Relaxed surfaces of Sc2VMoC4 (R-3m)

Miller indices refer to the conventional cell with roughly a = 3.2 Å, c = 58.8 Å. A slab's termination, or an adsorbate's site, needn't be the most stable one. Unless it was free, the lattice is the bulk crystal's, which may come from another functional.

A (0 1 -1 14) slab (40 C, 10 Mo, 20 Sc and 10 V atoms), relaxed in r2SCAN:
80
Lattice="3.1994 0 0 0 23.4803 0 0 0 25.5971" pbc="T T F"
C 0 10.635 7.476
V 1.6 5.708 7.572
C 0 4.534 7.933
Sc 0 8.314 7.947
Sc 1.6 2.624 7.986
C 0 11.961 8.039
C 0 1.066 8.101
Sc 1.6 13.776 8.282
C 0 18.262 8.319
Sc 1.6 19.974 8.337
C 0 21.633 8.307
C 0 15.358 8.35
V 1.6 10.741 8.497
Mo 1.6 23.067 8.489
Mo 1.6 16.857 8.596
C 0 5.921 8.75
C 1.6 8.956 9.541
V 0 4.244 9.957
Sc 1.6 6.688 10.326
Sc 0 1.282 10.405
C 1.6 3.061 10.359
C 1.6 23.139 10.449
C 1.6 10.298 10.453
C 1.6 16.811 10.518
Sc 0 12.161 10.611
C 1.6 13.74 10.555
Mo 0 15.165 10.641
Sc 0 18.523 10.645
C 1.6 20.117 10.603
Mo 0 21.585 10.632
V 0 9.119 10.811
C 1.6 4.425 11.187
C 0 7.411 11.951
V 1.6 2.767 12.397
C 0 15.251 12.714
C 0 21.641 12.747
Sc 1.6 23.227 12.7
C 0 1.588 12.792
Sc 0 5.171 12.799
C 0 8.753 12.806
C 0 12.181 12.85
Mo 1.6 13.689 12.79
Sc 1.6 16.911 12.799
Mo 1.6 20.132 12.807
Sc 1.6 10.594 12.897
C 0 18.57 12.883
V 1.6 7.574 13.2
C 0 2.93 13.646
C 1.6 5.916 14.41
V 0 1.222 14.786
Mo 0 12.236 14.965
C 1.6 13.704 14.994
Sc 0 15.298 14.952
Mo 0 18.657 14.956
C 1.6 20.081 15.042
Sc 0 21.66 14.986
C 1.6 0.043 15.144
C 1.6 10.683 15.148
C 1.6 17.01 15.079
C 1.6 7.28 15.238
Sc 0 9.059 15.192
Sc 1.6 3.653 15.271
V 0 6.097 15.64
C 1.6 1.386 16.057
C 0 4.42 16.847
Mo 1.6 16.964 17.001
Mo 1.6 10.754 17.108
V 1.6 23.081 17.1
C 0 18.464 17.247
C 0 12.188 17.29
Sc 1.6 13.847 17.26
C 0 15.559 17.278
Sc 1.6 20.045 17.315
C 0 9.275 17.496
Sc 0 2.027 17.65
Sc 1.6 7.717 17.611
C 0 21.86 17.558
C 0 5.807 17.664
V 1.6 4.633 18.025
C 0 23.187 18.121

A (01-18) slab (32 C, 8 Mo, 16 Sc and 8 V atoms), relaxed in r2SCAN:
64
Lattice="3.1994 0 0 0 20.9458 0 0 0 27.765" pbc="T T F"
V 0 13.31 7.457
C 1.6 12.287 7.994
Sc 0 10.482 8.477
C 1.6 13.865 8.481
C 1.6 8.992 8.931
Mo 0 7.661 9.634
C 1.6 6.218 9.744
Sc 0 14.986 9.868
V 1.6 12.509 10.029
Sc 0 4.628 10.118
C 1.6 2.942 10.46
C 0 11.458 10.673
Mo 0 1.643 11.023
C 1.6 0.112 11.124
Sc 1.6 9.742 11.136
C 1.6 16.199 11.074
C 0 12.993 11.169
Sc 0 19.522 11.437
C 0 8.178 11.528
C 1.6 17.606 11.673
Mo 1.6 6.704 12.031
C 0 5.262 12.306
V 0 16.572 12.336
Sc 1.6 14.093 12.534
Sc 1.6 3.715 12.664
V 0 11.636 12.716
C 0 2.024 12.913
Mo 1.6 0.451 13.379
C 1.6 10.571 13.389
C 0 19.985 13.633
Sc 0 8.774 13.723
C 1.6 12.072 13.896
C 0 15.159 13.869
Sc 1.6 18.457 14.042
C 1.6 7.246 14.132
Mo 0 5.834 14.386
C 0 16.659 14.376
C 1.6 4.261 14.852
V 1.6 15.594 15.049
Sc 0 2.57 15.101
Sc 0 13.138 15.231
V 1.6 10.659 15.429
C 1.6 1.023 15.459
Mo 0 20.527 15.734
C 0 9.625 16.092
C 1.6 19.052 16.237
Sc 1.6 7.709 16.328
C 0 6.173 16.641
C 1.6 14.237 16.596
Sc 0 17.489 16.629
Mo 1.6 4.642 16.742
C 0 11.031 16.691
C 1.6 15.773 17.092
C 0 3.343 17.305
Sc 1.6 1.657 17.647
V 0 14.722 17.736
Sc 1.6 12.244 17.898
C 0 0.067 18.021
Mo 1.6 19.57 18.131
C 0 18.239 18.834
C 0 13.366 19.284
Sc 1.6 16.749 19.288
C 0 14.943 19.771
V 1.6 13.92 20.308

A (0 1 -1 11) slab (40 C, 10 Mo, 20 Sc and 10 V atoms), relaxed in r2SCAN with the first 31 atoms held:
80
Lattice="3.1994 0 0 1.5997 22.0759 0 0 0 27.6864" pbc="T T F"
C 3.199 20.619 11.565
C 3.199 12.77 11.658
Mo 1.6 19.104 11.82
C 3.199 17.625 12.093
Sc 1.6 16.052 12.319
V 1.6 8.123 12.37
C 3.199 14.201 12.4
Sc 3.199 10.6 12.613
C 3.199 6.998 12.827
Sc 1.6 5.147 12.908
V 1.6 13.076 12.857
C 3.199 3.575 13.133
Mo 1.6 2.096 13.407
C 3.199 8.43 13.569
C 3.199 0.581 13.662
Sc 3.199 21 13.843
C 1.6 19.344 14.025
C 1.6 11.495 14.118
Mo 3.199 17.829 14.28
C 1.6 16.349 14.553
V 3.199 6.848 14.83
Sc 3.199 14.777 14.779
C 1.6 12.926 14.859
Sc 1.6 9.325 15.073
C 1.6 5.723 15.287
V 3.199 11.801 15.317
Sc 3.199 3.872 15.368
C 1.6 2.3 15.593
Mo 3.199 0.821 15.867
C 1.6 7.154 16.029
C 3.199 21.382 16.121
V 1.6 10.693 7.395
Sc 3.199 13.195 7.725
C 3.199 9.551 7.827
Sc 1.6 7.606 8.012
C 3.199 6.045 8.246
C 3.199 11 8.576
C 3.199 3.116 8.74
Mo 1.6 4.585 8.764
Sc 1.6 1.467 8.979
C 1.6 14.16 9.052
C 1.6 21.804 9.174
C 1.6 18.912 9.618
Mo 3.199 20.464 9.627
C 1.6 15.48 9.837
Sc 3.199 17.371 9.82
V 3.199 9.406 9.855
Sc 1.6 11.889 10.099
C 1.6 8.254 10.325
V 3.199 14.381 10.363
Sc 3.199 6.469 10.506
C 1.6 4.846 10.695
Mo 3.199 3.306 11.044
C 1.6 9.683 11.06
C 1.6 1.846 11.205
Sc 3.199 0.261 11.46
Sc 1.6 19.666 16.226
C 3.199 18.084 16.478
C 3.199 10.239 16.639
Mo 1.6 16.625 16.638
C 3.199 15.089 16.987
Sc 1.6 13.472 17.174
V 1.6 5.524 17.291
C 3.199 11.685 17.354
Sc 3.199 7.989 17.706
V 1.6 10.535 17.824
Sc 1.6 2.564 17.873
C 3.199 4.362 17.879
C 3.199 0.995 18.063
Mo 3.199 21.542 18.058
C 3.199 5.73 18.315
C 1.6 20.194 18.514
Sc 3.199 18.474 18.709
Mo 3.199 15.371 18.916
C 1.6 16.833 18.944
C 1.6 9.027 19.184
C 1.6 13.932 19.433
Sc 3.199 12.374 19.662
C 1.6 10.516 19.879
V 3.199 9.425 20.286

A (0001) slab (8 C, 2 Mo, 4 Sc and 2 V atoms), relaxed in r2SCAN with the first 8 atoms held:
16
Lattice="3.1994 0 0 -1.5997 2.7708 0 0 0 32.8932" pbc="T T F"
Sc 1.6 0.924 12.544
C 0 1.847 13.931
Mo 0 0 15.159
C 1.6 0.924 16.347
Sc 0 1.847 17.639
C 0 0 19.245
V 1.6 0.924 20.033
C 0 0 20.857
Sc 0 0 7.519
C 1.6 0.924 8.714
Mo 0 1.847 9.957
C 0 0 11.168
Sc 0 1.847 22.353
C 1.6 0.924 23.788
V 0 0 24.774
C 1.6 0.924 25.308

A (0 1 -1 17) slab (40 C, 10 Mo, 20 Sc and 10 V atoms), relaxed in r2SCAN with the first 30 atoms held:
80
Lattice="3.1994 0 0 1.5997 25.1128 0 0 0 25.7281" pbc="T T F"
Sc 1.6 0.86 11.279
C 1.6 4.434 11.775
C 3.199 23.658 11.791
V 3.199 3.241 12.003
Sc 3.199 6.265 12.058
C 1.6 7.851 12.145
Mo 3.199 9.355 12.167
C 1.6 10.891 12.214
Sc 3.199 12.55 12.36
C 1.6 14.21 12.506
Mo 3.199 15.746 12.553
C 1.6 17.25 12.575
Sc 3.199 18.836 12.662
V 3.199 21.86 12.717
C 3.199 1.443 12.929
C 1.6 20.667 12.945
Sc 1.6 24.241 13.441
C 3.199 2.701 13.937
C 1.6 21.925 13.953
V 1.6 1.509 14.165
Sc 1.6 4.532 14.221
C 3.199 6.118 14.308
Mo 1.6 7.623 14.329
C 3.199 9.158 14.376
Sc 1.6 10.818 14.523
C 3.199 12.478 14.669
Mo 1.6 14.014 14.716
C 3.199 15.518 14.737
Sc 1.6 17.104 14.824
V 1.6 20.128 14.88
C 1.6 7.867 7.501
V 3.199 6.788 7.687
Sc 3.199 9.779 7.704
C 1.6 11.316 7.828
C 1.6 14.228 7.962
Sc 3.199 15.983 8.09
Mo 3.199 12.828 8.163
C 1.6 17.649 8.177
C 1.6 20.617 8.274
V 1.6 0.203 8.377
Sc 3.199 22.195 8.363
Mo 3.199 19.088 8.491
C 3.199 5.028 8.619
C 1.6 24.115 8.576
Sc 3.199 2.664 9.061
C 3.199 0.282 9.576
C 3.199 6.247 9.592
V 1.6 5.01 9.82
Sc 1.6 8.014 9.893
C 3.199 9.594 9.962
Mo 1.6 11.005 10.122
C 3.199 12.643 10.077
Sc 1.6 14.333 10.296
C 3.199 15.932 10.347
C 3.199 18.968 10.439
Mo 1.6 17.394 10.477
V 1.6 23.599 10.544
Sc 1.6 20.594 10.571
C 1.6 3.184 10.719
C 3.199 22.383 10.756
C 3.199 18.945 15.154
C 3.199 24.846 15.165
Sc 3.199 22.508 15.659
C 1.6 0.937 16.171
C 3.199 20.227 16.182
Mo 3.199 5.995 16.286
Sc 3.199 2.861 16.377
V 1.6 24.761 16.431
C 1.6 4.444 16.494
C 1.6 7.423 16.572
Sc 3.199 9.114 16.645
Mo 3.199 12.283 16.624
C 1.6 10.853 16.814
C 1.6 13.773 16.921
Sc 3.199 15.35 17.038
V 3.199 18.363 17.078
C 1.6 23.045 17.115
C 1.6 17.131 17.444
Sc 1.6 20.777 17.686
C 1.6 18.414 18.109

A (0 1 -1 17) slab (80 C, 20 Mo, 40 Sc and 20 V atoms), relaxed in r2SCAN:
160
Lattice="6.3988 0 0 1.5997 25.1128 0 0 0 25.7122" pbc="T T F"
Sc 1.6 24.955 7.366
C 3.199 3.624 7.794
C 6.399 3.675 7.852
V 1.57 2.551 7.961
V 4.83 2.551 7.96
C 1.6 22.872 8.037
Sc 1.599 5.546 8.092
Sc 4.798 5.545 8.092
C 4.799 22.491 8.095
C 3.199 7.083 8.285
C 6.397 7.095 8.283
C 3.199 9.986 8.523
C 6.399 9.993 8.526
Mo 1.601 8.582 8.669
Mo 4.805 8.578 8.669
Sc 1.597 11.706 8.707
Sc 4.802 11.701 8.708
V 1.601 21.062 8.727
C 1.559 0.675 8.84
C 4.841 0.676 8.84
C 6.398 13.345 8.835
C 3.201 13.358 8.83
V 4.799 20.906 8.814
C 3.198 16.273 8.921
C 6.401 16.266 8.92
Sc 1.6 17.843 8.958
Sc 4.799 17.815 8.964
C 3.13 19.75 9.08
C 6.469 19.752 9.076
Mo 1.604 14.766 9.158
Mo 4.794 14.754 9.159
Sc 3.259 23.355 9.376
Sc 6.339 23.355 9.377
C 1.585 1.882 9.849
C 4.813 1.881 9.848
C 3.182 20.992 10.04
C 6.417 20.994 10.037
V 3.2 0.688 10.082
V 6.399 0.668 10.143
Sc 3.199 3.699 10.186
Sc 6.399 3.717 10.233
C 1.608 5.291 10.34
C 4.79 5.29 10.341
Mo 3.198 6.706 10.538
Mo 6.399 6.698 10.574
C 1.599 8.351 10.576
C 4.802 8.351 10.576
Sc 3.2 10.037 10.87
Sc 6.4 10.038 10.858
C 1.599 11.627 10.975
C 4.801 11.627 10.977
Mo 6.402 13.108 11.131
C 1.603 14.647 11.118
C 4.796 14.645 11.118
V 3.19 19.242 11.092
V 6.409 19.244 11.09
C 1.599 23.994 11.113
C 4.8 24.004 11.081
Mo 3.197 13.062 11.168
Sc 3.199 16.256 11.236
Sc 6.4 16.263 11.242
C 1.598 18.031 11.369
C 4.801 18.044 11.359
Sc 1.599 21.637 11.696
Sc 4.8 21.628 11.705
C 3.199 0.134 12.054
C 6.399 0.119 12.097
Sc 1.606 1.932 12.344
Sc 4.792 1.932 12.344
C 1.598 19.316 12.334
C 4.801 19.317 12.326
V 3.204 24.016 12.338
V 6.394 24.015 12.341
C 3.199 3.514 12.443
C 6.398 3.509 12.469
Mo 1.666 5.019 12.54
Mo 4.733 5.017 12.543
C 3.199 6.578 12.626
C 6.399 6.591 12.607
Sc 1.6 8.226 12.856
Sc 4.799 8.226 12.856
C 3.199 9.861 13.105
C 6.399 9.873 13.086
Mo 1.533 11.432 13.172
Mo 4.865 11.435 13.169
C 3.2 12.942 13.244
C 6.399 12.937 13.269
Sc 1.593 14.519 13.368
Sc 4.806 14.519 13.368
V 1.595 17.548 13.374
V 4.803 17.549 13.371
C 3.201 22.248 13.378
C 6.397 22.247 13.386
C 3.2 16.332 13.615
C 6.399 16.317 13.658
Sc 3.2 19.927 14.017
Sc 6.398 19.935 14.007
C 3.201 23.533 14.344
C 6.397 23.52 14.353
Sc 3.198 0.188 14.471
Sc 6.4 0.196 14.476
Mo 6.401 3.39 14.544
C 1.596 1.804 14.594
C 4.802 1.806 14.594
Mo 3.196 3.344 14.581
C 3.2 17.57 14.599
C 6.398 17.56 14.631
V 1.609 22.322 14.62
V 4.789 22.32 14.623
C 1.601 4.824 14.737
C 4.797 4.824 14.735
Sc 6.398 6.414 14.842
Sc 3.199 6.413 14.854
C 1.6 8.1 15.136
C 4.796 8.101 15.136
Mo 3.199 9.753 15.138
Mo 6.4 9.745 15.174
C 1.591 11.16 15.372
C 4.808 11.161 15.371
Sc 3.199 12.734 15.479
Sc 6.399 12.752 15.526
V 3.199 15.784 15.569
V 6.398 15.763 15.63
C 1.617 20.572 15.672
C 4.781 20.57 15.675
C 1.614 14.57 15.863
C 4.785 14.57 15.864
Sc 1.54 18.209 16.336
Sc 4.859 18.209 16.336
Mo 1.596 1.685 16.554
Mo 4.804 1.697 16.553
C 1.669 21.814 16.633
C 4.729 21.812 16.636
Sc 6.398 23.749 16.749
C 3.197 0.185 16.793
C 6.4 0.178 16.791
Sc 3.199 23.721 16.754
C 3.2 3.106 16.877
C 6.397 3.093 16.882
C 1.641 15.776 16.872
C 4.757 15.776 16.872
V 6.399 20.658 16.899
Sc 1.603 4.746 17.005
Sc 4.796 4.75 17.005
Mo 1.599 7.869 17.043
Mo 4.793 7.873 17.043
V 3.198 20.502 16.985
C 3.199 6.458 17.186
C 6.4 6.465 17.19
C 3.201 9.356 17.43
C 6.399 9.368 17.427
Sc 1.6 10.905 17.62
Sc 4.801 10.906 17.62
C 6.399 19.073 17.617
C 3.199 18.692 17.676
V 1.629 13.9 17.752
V 4.768 13.9 17.752
C 3.199 12.776 17.861
C 6.399 12.827 17.919
Sc 3.199 16.609 18.346
